Relaxed structures: CsMgAgS2

One point defect at a time was put into CsMgAgS2: Mg vacancy; Mg-on-Ag antisite; S-on-Ag antisite. The perfect cell has 30 atoms. Its lattice was held, and the atoms relaxed.

CsMgAgS2 (Cmme), relaxed in r2SCAN:
{"group": "Cmme", "cell": {"a": 6.228, "b": 14.265, "c": 6.228}, "sites": [["Ag", "4c", 0, 0, 0], ["Cs", "4g", 0, 0.25, 0.232], ["Mg", "4b", 0.25, 0, 0.5], ["S", "8m", 0, 0.1023, 0.6994]]}

A neutral Mg vacancy in CsMgAgS2 (Cmme), 30-atom cell, spin-polarized, relaxed in r2SCAN:
{"group": "C2", "cell": {"a": 13.926, "b": 14.265, "c": 8.807, "beta": 108.44}, "sites": [["Ag", "4c", 0.0811, 0.2455, 0.6573], ["Ag", "4c", 0.0867, 0.7508, 0.6737], ["Ag", "4c", 0.2379, 0.253, 0.9797], ["Cs", "4c", 0.0085, 0.4981, 0.7475], ["Cs", "4c", 0.1612, 0.9987, 0.5882], ["Cs", "4c", 0.1675, 0.0043, 0.0719], ["Mg", "2a", 0, 0.7512, 0], ["Mg", "4c", 0.155, 0.249, 0.311], ["Mg", "4c", 0.1706, 0.7501, 0.3437], ["S", "4c", 0.0131, 0.139, 0.2454], ["S", "4c", 0.0198, 0.8511, 0.2368], ["S", "4c", 0.1513, 0.3585, 0.0932], ["S", "4c", 0.1529, 0.6514, 0.1044], ["S", "4c", 0.1774, 0.3504, 0.5537], ["S", "4c", 0.1898, 0.6496, 0.5795]]}

A neutral Mg vacancy in CsMgAgS2 (Cmme), 30-atom cell, spin-polarized, relaxed in PBEsol:
{"group": "C2", "cell": {"a": 13.626, "b": 14.074, "c": 8.672, "beta": 107.39}, "sites": [["Ag", "4c", 0.0806, 0.7452, 0.6556], ["Ag", "4c", 0.0889, 0.2509, 0.6797], ["Ag", "4c", 0.2364, 0.7532, 0.9736], ["Cs", "4c", 0.0088, 0.9975, 0.748], ["Cs", "4c", 0.1609, 0.4991, 0.5874], ["Cs", "4c", 0.1679, 0.5039, 0.0703], ["Mg", "2a", 0, 0.2514, 0], ["Mg", "4c", 0.1541, 0.7493, 0.3042], ["Mg", "4c", 0.1707, 0.2497, 0.3475], ["S", "4c", 0.0108, 0.6365, 0.2407], ["S", "4c", 0.0199, 0.3546, 0.238], ["S", "4c", 0.1516, 0.8627, 0.0876], ["S", "4c", 0.1536, 0.1481, 0.1067], ["S", "4c", 0.1756, 0.8525, 0.5495], ["S", "4c", 0.1906, 0.1461, 0.5847]]}

A neutral Mg-on-Ag antisite in CsMgAgS2 (Cmme), 30-atom cell, spin-polarized, relaxed in r2SCAN:
{"group": "P-1", "cell": {"a": 8.807, "b": 9.968, "c": 9.968, "alpha": 91.38, "beta": 102.76, "gamma": 102.76}, "sites": [["Ag", "1g", 0, 0.5, 0.5], ["Ag", "2i", 0.3258, 0.1634, 0.1638], ["Ag", "2i", 0.3365, 0.6672, 0.6671], ["Cs", "2i", 0.0786, 0.1763, 0.6657], ["Cs", "2i", 0.2569, 0.49, 0.9939], ["Cs", "2i", 0.4102, 0.8391, 0.3387], ["Mg", "1a", 0, 0, 0], ["Mg", "2i", 0.0027, 0.7458, 0.748], ["Mg", "2i", 0.3331, 0.4185, 0.4169], ["Mg", "2i", 0.3356, 0.9136, 0.9148], ["S", "2i", 0.1015, 0.5055, 0.2986], ["S", "2i", 0.1046, 0.7901, 0.9995], ["S", "2i", 0.2312, 0.1667, 0.3692], ["S", "2i", 0.235, 0.8688, 0.6628], ["S", "2i", 0.4299, 0.1667, 0.9628], ["S", "2i", 0.4342, 0.4638, 0.6691]]}

A neutral Mg-on-Ag antisite in CsMgAgS2 (Cmme), 30-atom cell, spin-polarized, relaxed in PBEsol:
{"group": "P-1", "cell": {"a": 8.672, "b": 9.794, "c": 9.794, "alpha": 91.85, "beta": 102.0, "gamma": 102.0}, "sites": [["Ag", "1g", 0, 0.5, 0.5], ["Ag", "2i", 0.3324, 0.1676, 0.1665], ["Ag", "2i", 0.3349, 0.6649, 0.6661], ["Cs", "2i", 0.0788, 0.1771, 0.6653], ["Cs", "2i", 0.2578, 0.4902, 0.9941], ["Cs", "2i", 0.4096, 0.8397, 0.3404], ["Mg", "1a", 0, 0, 0], ["Mg", "2i", 0.0058, 0.7441, 0.7464], ["Mg", "2i", 0.3322, 0.4179, 0.4163], ["Mg", "2i", 0.339, 0.9122, 0.9128], ["S", "2i", 0.0999, 0.5103, 0.2947], ["S", "2i", 0.1045, 0.7927, 0.0034], ["S", "2i", 0.2274, 0.1607, 0.3683], ["S", "2i", 0.2377, 0.8714, 0.6573], ["S", "2i", 0.4251, 0.1697, 0.9581], ["S", "2i", 0.434, 0.4597, 0.6729]]}

A neutral S-on-Ag antisite in CsMgAgS2 (Cmme), 30-atom cell, spin-polarized, relaxed in r2SCAN:
30
Lattice="-6.2276 0 6.228 3.1137 -7.1323 6.2279 3.1137 7.1323 6.2279" pbc="T T T"
Mg -1.523 -0.021 3.068
Mg 1.534 -0.035 3.143
S -0.022 1.458 4.373
Cs -0.044 -3.542 4.807
Ag -3.256 0.035 6.232
Ag -0.127 0.006 6.244
Ag 3.067 -0.01 6.247
Cs 3.127 -3.687 7.628
Cs 0.017 3.543 7.716
S -0.028 -5.7 8.107
S -0.034 -1.451 8.115
S 3.105 1.455 8.111
S -3.108 1.443 8.153
S 3.129 5.62 8.156
Mg 4.631 -0.066 9.279
Mg 1.536 0.001 9.349
Mg -1.572 -0.007 9.401
S -3.116 -1.485 10.624
S 3.097 -1.462 10.578
S -0.003 1.453 10.624
S 0.04 5.685 10.597
Cs 0.058 -3.56 10.999
Cs -3.148 3.7 11.14
S -2.822 -6.916 12.146
Ag -0.001 -0.017 12.485
Ag 3.112 -0.017 12.458
Cs -0.032 3.626 13.861
S 0 -1.505 14.342
Mg 1.568 -0.068 15.548
S -0.042 1.525 16.704

A neutral S-on-Ag antisite in CsMgAgS2 (Cmme), 30-atom cell, spin-polarized, relaxed in PBEsol:
30
Lattice="-6.1945 0 6.0696 3.0963 -7.0368 6.0686 3.0963 7.0368 6.0686" pbc="T T T"
Mg -1.542 0.004 3.078
Mg 1.515 -0.008 3.103
S -0.028 1.506 4.307
Cs -0.021 -3.524 4.682
Ag -3.45 0.021 6.102
Ag -0.104 0.005 6.101
Ag 3.075 -0.004 6.076
Cs 3.12 -3.661 7.394
Cs -0.015 3.509 7.508
S 0.018 -5.585 7.857
S -0.026 -1.488 7.9
S -3.133 1.472 7.931
S 3.096 1.498 7.871
S 3.076 5.529 7.958
Mg -1.568 -0.004 9.138
Mg 1.546 0.007 9.09
S -3.088 -5.532 10.229
S 3.114 -1.475 10.289
S 0.005 1.492 10.328
S -3.103 -1.508 10.354
S -0.033 5.585 10.36
Cs 0.046 -3.517 10.714
Cs -3.137 3.666 10.839
Ag 0.071 -0.007 12.121
Ag 3.448 -0.016 12.111
Cs -0.025 3.558 13.524
S 0.019 -1.526 13.903
Mg -1.543 -0.034 15.081
Mg 1.551 -0.037 15.102
S -0.007 0.071 18.102
